Relaxed structures: I41/amd Sn(110) on P63/m Nb3Te4(10-10)

12 cells of Sn(110) on 4 of Nb3Te4(10-10), with [1-1-1] along [1-216]; the film is strained by +2.0% and −2.5% in the plane and +0.5% along its normal. The learned potential PET-MAD placed the film on the substrate, for up to three pairs of terminations. DFT then relaxed up to 6 Å on each side of the interface, with the rest of the substrate held and the rest of the film rigid, and the same atoms of each slab alone.

The interface (Nb48Sn72Te64), relaxed in r2SCAN+rVV10:
184
Lattice="7.2964 10.7519 0 -7.2964 10.7519 0 0 0 43.2" pbc="T T F"
Te -0.909 1.991 6.889
Te -4.557 12.743 6.889
Te -0.909 12.743 6.889
Te 2.739 12.743 6.889
Te -2.735 5.29 7.205
Te 0.913 5.29 7.205
Te -2.735 16.043 7.205
Te 0.913 16.043 7.205
Te -2.735 9.3 7.393
Te 0.913 9.3 7.393
Te 4.561 9.3 7.393
Te 0.913 20.052 7.393
Nb -4.559 7.308 8.125
Nb -0.911 7.309 8.125
Nb 2.737 7.309 8.125
Nb -0.911 18.061 8.125
Nb 0.913 1.357 8.857
Nb -2.736 12.109 8.857
Nb 0.913 12.109 8.857
Nb 4.561 12.109 8.857
Nb -0.913 3.821 8.97
Nb -4.561 14.573 8.97
Nb -0.913 14.573 8.97
Nb 2.736 14.573 8.97
Nb -2.738 8.433 10.086
Nb 0.91 8.433 10.086
Nb 4.558 8.433 10.086
Nb 0.91 19.185 10.086
Te -4.559 10.644 10.525
Te -0.911 10.644 10.525
Te 2.737 10.644 10.525
Te 6.386 10.644 10.525
Te -0.914 6.372 10.683
Te 2.734 6.372 10.683
Te -0.914 17.124 10.683
Te 2.734 17.124 10.683
Te 0.913 3.154 10.971
Te -2.735 13.905 10.971
Te 0.913 13.905 10.971
Te 4.561 13.905 10.971
Nb -6.384 11.419 12.67
Nb -2.736 11.419 12.67
Nb 0.912 11.419 12.67
Nb 4.56 11.419 12.67
Te -2.736 8.653 13.011
Te 0.912 8.653 13.011
Te 4.56 8.653 13.011
Te 0.912 19.405 13.011
Te -0.912 2.099 14.214
Te -4.56 12.851 14.214
Te -0.912 12.851 14.214
Te 2.736 12.851 14.214
Nb -4.56 10.085 14.555
Nb -0.912 10.085 14.555
Nb 2.736 10.085 14.555
Nb 6.384 10.085 14.555
Te -4.56 7.535 16.15
Te -0.912 7.535 16.15
Te 2.736 7.535 16.15
Te -0.912 18.287 16.15
Te -6.384 10.752 16.716
Te -2.736 10.752 16.716
Te 0.912 10.752 16.716
Te 4.56 10.752 16.716
Te -2.736 4.258 16.751
Te 0.912 4.258 16.751
Te -2.736 15.01 16.751
Te 0.912 15.01 16.751
Nb -0.912 2.205 17.219
Nb -4.56 12.957 17.219
Nb -0.912 12.957 17.219
Nb 2.736 12.957 17.219
Nb -2.736 6.914 18.162
Nb 0.912 6.914 18.162
Nb 4.56 6.914 18.162
Nb 0.912 17.666 18.162
Nb -4.56 9.214 18.374
Nb -0.912 9.214 18.374
Nb 2.736 9.214 18.374
Nb -0.912 19.966 18.374
Nb 0.923 3.174 19.321
Nb -2.741 13.917 19.31
Nb 0.923 13.919 19.319
Nb 4.547 13.929 19.328
Te -0.922 5.366 19.825
Te 2.749 5.376 19.804
Te -4.56 11.863 19.783
Te -0.908 11.871 19.788
Te 2.738 11.868 19.794
Te 6.382 11.882 19.794
Te -0.902 16.128 19.811
Te 2.725 16.123 19.841
Te -2.736 8.592 20.385
Te 0.914 8.603 20.381
Te 4.563 8.611 20.38
Te 0.902 19.355 20.382
Nb 0.933 6.048 21.933
Nb -2.758 6.029 21.986
Nb -2.711 16.843 21.952
Nb 0.865 16.831 22.007
Te 0.952 3.236 22.331
Te -2.722 14.005 22.295
Te 0.906 14.023 22.38
Te 4.553 14.004 22.427
Te -4.568 7.586 23.415
Te -0.899 7.452 23.461
Te 2.743 7.502 23.462
Te -0.927 18.273 23.571
Nb -0.834 4.714 23.82
Nb 2.775 4.737 23.792
Nb -0.975 15.521 23.75
Nb 2.714 15.527 23.898
Sn 2.526 12.941 25.556
Sn -4.287 13.233 25.638
Sn -0.457 2.478 25.746
Sn -6.261 10.598 25.784
Sn -1.995 11.149 25.752
Sn 1.122 5.724 25.951
Sn 0.654 15.431 26.048
Sn -2.758 16.209 25.999
Sn -2.535 4.955 26.105
Sn 3.496 9.983 26.051
Sn -0.117 8.666 26.175
Sn -4.672 7.094 26.356
Sn -0.086 12.799 27.313
Sn 5.755 11.134 27.728
Sn 3.221 7.474 27.774
Sn 0.157 19.157 27.831
Sn -2.978 9.312 27.926
Sn 3.983 13.621 28.022
Sn 0.644 3.856 28.214
Sn -1.222 6.64 28.184
Sn 1.349 10.347 28.19
Sn -4.786 11.852 28.163
Sn -2.358 14.717 28.454
Sn 1.783 15.971 28.666
Sn 5.167 8.111 29.976
Sn 1.576 13.264 30.034
Sn 0.223 0.913 30.149
Sn 1.083 7.124 30.091
Sn -5.207 8.953 30.066
Sn -0.894 9.834 30.119
Sn -1.514 3.605 30.206
Sn 2.64 4.536 30.221
Sn 3.433 10.733 30.193
Sn -2.525 12.322 30.194
Sn -0.617 16.299 30.228
Sn -3.316 6.333 30.255
Sn 1.525 2.688 32.252
Sn -0.299 5.376 32.252
Sn 3.957 6.272 32.252
Sn -2.123 8.064 32.252
Sn 2.133 8.96 32.252
Sn 6.389 9.856 32.252
Sn -3.948 10.752 32.252
Sn 0.309 11.648 32.252
Sn 4.565 12.544 32.252
Sn -1.515 14.336 32.252
Sn 2.741 15.232 32.252
Sn 0.917 17.92 32.252
Sn -0.592 2.223 34.374
Sn -2.416 4.911 34.374
Sn 1.84 5.807 34.374
Sn -4.24 7.599 34.374
Sn 0.016 8.495 34.374
Sn 4.272 9.391 34.374
Sn -6.064 10.287 34.374
Sn -1.808 11.183 34.374
Sn 2.448 12.079 34.374
Sn -3.632 13.871 34.374
Sn 0.624 14.767 34.374
Sn -1.2 17.455 34.374
Sn 0.614 4.026 36.398
Sn -1.21 6.713 36.398
Sn 3.046 7.609 36.398
Sn -3.034 9.402 36.398
Sn 1.222 10.297 36.398
Sn 5.478 11.194 36.398
Sn -4.858 12.089 36.398
Sn -0.602 12.986 36.398
Sn 3.654 13.881 36.398
Sn -2.426 15.673 36.398
Sn 1.83 16.569 36.398
Sn 0.006 19.257 36.398

The strained slab of I41/amd Sn(110) alone (Sn72), relaxed in r2SCAN+rVV10:
72
Lattice="7.2964 10.7519 0 -7.2964 10.7519 0 0 0 24" pbc="T T F"
Sn 1.066 5.502 6.814
Sn -0.757 8.19 6.813
Sn 3.499 9.085 6.814
Sn -2.582 10.878 6.814
Sn 1.675 11.773 6.814
Sn 5.93 12.67 6.814
Sn -4.406 13.565 6.814
Sn -0.149 14.46 6.814
Sn 4.106 15.357 6.814
Sn -1.973 17.149 6.814
Sn 2.281 18.045 6.814
Sn 0.458 20.734 6.814
Sn 0.462 3.242 8.75
Sn -1.361 5.93 8.75
Sn -3.186 8.618 8.749
Sn 2.896 6.824 8.751
Sn 1.072 9.513 8.751
Sn 5.327 10.41 8.751
Sn -5.01 11.306 8.751
Sn -0.752 12.201 8.751
Sn 3.502 13.098 8.751
Sn -2.577 14.889 8.75
Sn 1.678 15.786 8.751
Sn -0.146 18.474 8.751
Sn -0.022 0.521 10.931
Sn -1.845 3.209 10.93
Sn 2.409 4.106 10.931
Sn -3.67 5.897 10.931
Sn 0.585 6.795 10.931
Sn 4.842 7.69 10.931
Sn -5.494 8.585 10.931
Sn -1.239 9.482 10.931
Sn 3.018 10.378 10.931
Sn -3.063 12.171 10.931
Sn 1.194 13.066 10.931
Sn -0.631 15.754 10.931
Sn -0.269 4.739 13.001
Sn -2.093 7.427 13.001
Sn 2.163 8.323 13.001
Sn -3.917 10.115 13.001
Sn 0.339 11.011 13.001
Sn 4.595 11.907 13.001
Sn -5.741 12.803 13.001
Sn -1.485 13.699 13.001
Sn 2.771 14.595 13.001
Sn -3.309 16.387 13.001
Sn 0.947 17.283 13.001
Sn -0.877 19.971 13.001
Sn -0.562 1.586 15.123
Sn -2.386 4.274 15.123
Sn 1.87 5.17 15.123
Sn -4.21 6.962 15.123
Sn 0.046 7.858 15.123
Sn 4.303 8.754 15.123
Sn -6.034 9.65 15.123
Sn -1.778 10.546 15.123
Sn 2.478 11.442 15.123
Sn -3.602 13.234 15.123
Sn 0.654 14.13 15.123
Sn -1.17 16.818 15.123
Sn 0.644 3.388 17.147
Sn -1.18 6.076 17.147
Sn 3.077 6.972 17.147
Sn -3.004 8.764 17.147
Sn 1.252 9.66 17.147
Sn 5.509 10.556 17.147
Sn -4.828 11.452 17.147
Sn -0.572 12.348 17.147
Sn 3.685 13.244 17.147
Sn -2.396 15.036 17.147
Sn 1.86 15.932 17.147
Sn 0.036 18.62 17.147

The interface (Nb48Sn72Te64), relaxed in r2SCAN+rVV10:
184
Lattice="7.2964 10.7519 0 -7.2964 10.7519 0 0 0 43.2" pbc="T T F"
Te 0.914 3.239 6.861
Nb -2.736 5.915 6.857
Nb 0.912 5.915 6.857
Te -2.735 13.991 6.861
Te 0.914 13.991 6.861
Te 4.562 13.991 6.861
Nb -2.736 16.667 6.857
Nb 0.912 16.667 6.857
Te -4.562 7.57 8.123
Te -0.914 7.57 8.123
Te 2.735 7.57 8.123
Te -0.914 18.322 8.123
Nb -0.909 4.706 8.496
Nb 2.739 4.706 8.496
Nb -0.909 15.458 8.496
Nb 2.739 15.458 8.496
Te -0.913 2.136 10.125
Te -4.562 12.887 10.125
Te -0.913 12.887 10.125
Te 2.735 12.887 10.125
Te -2.735 5.372 10.687
Te 0.914 5.372 10.687
Te -6.384 9.61 10.702
Te -2.736 9.61 10.702
Te 0.913 9.61 10.702
Te 4.561 9.61 10.702
Te -2.734 16.123 10.687
Te 0.914 16.123 10.687
Nb -4.562 7.571 11.185
Nb -0.913 7.571 11.185
Nb 2.735 7.571 11.185
Nb -0.914 18.323 11.185
Nb 0.912 1.538 12.133
Nb -2.736 12.29 12.133
Nb 0.912 12.29 12.133
Nb 4.56 12.29 12.133
Nb -0.912 3.838 12.345
Nb -4.56 14.59 12.345
Nb -0.912 14.59 12.345
Nb 2.736 14.59 12.345
Nb -2.736 8.547 13.288
Nb 0.912 8.547 13.288
Nb 4.56 8.547 13.288
Nb 0.912 19.299 13.288
Te -0.912 6.494 13.756
Te 2.736 6.494 13.756
Te -4.56 10.752 13.791
Te -0.912 10.752 13.791
Te 2.736 10.752 13.791
Te 6.384 10.752 13.791
Te -0.912 17.245 13.756
Te 2.736 17.245 13.756
Te 0.912 3.217 14.358
Te -2.736 13.969 14.358
Te 0.912 13.969 14.358
Te 4.56 13.969 14.358
Nb -6.384 11.419 15.952
Nb -2.736 11.419 15.952
Nb 0.912 11.419 15.952
Nb 4.56 11.419 15.952
Te -2.736 8.653 16.293
Te 0.912 8.653 16.293
Te 4.56 8.653 16.293
Te 0.912 19.405 16.293
Te -0.912 2.099 17.496
Te -4.56 12.851 17.496
Te -0.912 12.851 17.496
Te 2.736 12.851 17.496
Nb -4.56 10.085 17.837
Nb -0.912 10.085 17.837
Nb 2.736 10.085 17.837
Nb 6.384 10.085 17.837
Te -4.555 7.547 19.499
Te -0.919 7.557 19.456
Te 2.75 7.555 19.46
Te -0.897 18.312 19.483
Te 0.915 4.324 19.932
Te -2.724 4.323 19.966
Te -6.378 10.794 19.976
Te -2.74 10.791 19.994
Te 0.91 10.808 19.991
Te 4.571 10.809 19.975
Te -2.724 15.075 20
Te 0.915 15.07 20.022
Nb -4.559 13.016 20.442
Nb -0.901 2.264 20.452
Nb -0.912 13.011 20.486
Nb 2.748 13.021 20.47
Nb 0.903 6.888 21.45
Nb -2.701 6.864 21.499
Nb 4.572 6.902 21.486
Nb 0.913 17.636 21.509
Nb -0.915 9.279 21.636
Nb 2.759 9.316 21.598
Nb -0.868 20.058 21.639
Nb -4.582 9.269 21.661
Nb 0.897 3.262 22.49
Nb 4.598 14.059 22.532
Nb -2.767 13.974 22.561
Nb 0.905 14.021 22.595
Te -4.605 11.932 23.012
Te 2.731 5.405 23.142
Te -0.911 11.965 23.095
Te 2.771 12.025 23.106
Te 6.37 11.984 23.067
Te -0.866 5.426 23.23
Te -0.948 16.136 23.238
Te 2.731 16.156 23.235
Te -2.743 8.644 23.633
Te 0.948 8.657 23.556
Te 4.561 8.715 23.551
Te 0.904 19.4 23.655
Sn -3.165 13.721 25.534
Sn 0.693 3 25.565
Sn -2.281 3.737 25.718
Sn 0.805 14.028 25.753
Sn -3.587 6.463 26.038
Sn 2.442 5.434 26.145
Sn -1.147 10.337 26.053
Sn -0.895 16.898 26.118
Sn 2.05 11.355 26.25
Sn 0.019 7.489 26.272
Sn 4.253 8.086 26.439
Sn -6.347 10.432 26.416
Sn -3.686 11.303 27.368
Sn 1.251 18.31 27.484
Sn -1.614 14.632 27.809
Sn 4.23 12.659 27.889
Sn -0.693 5.201 28.013
Sn 2.256 15.357 28.044
Sn 1.809 9.037 28.097
Sn 5.783 10.088 28.086
Sn -2.544 8.412 28.17
Sn -0.118 12.092 28.301
Sn 1.159 2.692 28.446
Sn 3.514 6.268 28.856
Sn -1.251 18.134 29.918
Sn -6.572 10.844 30.015
Sn -1.288 2.907 30.15
Sn -2.972 5.549 30.067
Sn -4.848 8.341 30.11
Sn -0.486 9.14 30.123
Sn -2.48 11.802 30.103
Sn 2.143 12.636 30.089
Sn -3.968 14.35 30.15
Sn 0.1 15.426 30.133
Sn 0.998 6.549 30.223
Sn 3.694 9.999 30.228
Sn 0.178 4.582 32.217
Sn -1.646 7.27 32.217
Sn 2.61 8.166 32.217
Sn -3.47 9.958 32.217
Sn 0.786 10.854 32.217
Sn 5.042 11.75 32.217
Sn -5.294 12.646 32.217
Sn -1.038 13.542 32.217
Sn 3.218 14.438 32.217
Sn -2.862 16.23 32.217
Sn 1.394 17.126 32.217
Sn -0.43 19.814 32.217
Sn -0.115 1.429 34.339
Sn -1.939 4.117 34.339
Sn 2.318 5.013 34.339
Sn -3.763 6.805 34.339
Sn 0.493 7.701 34.339
Sn 4.75 8.597 34.339
Sn -5.587 9.493 34.339
Sn -1.331 10.389 34.339
Sn 2.925 11.285 34.339
Sn -3.155 13.077 34.339
Sn 1.102 13.973 34.339
Sn -0.723 16.661 34.339
Sn 1.092 3.231 36.362
Sn -0.732 5.919 36.362
Sn 3.524 6.815 36.362
Sn -2.557 8.607 36.362
Sn 1.7 9.503 36.362
Sn 5.956 10.399 36.362
Sn -4.381 11.295 36.362
Sn -0.124 12.191 36.362
Sn 4.132 13.087 36.362
Sn -1.949 14.879 36.362
Sn 2.308 15.775 36.362
Sn 0.484 18.463 36.362
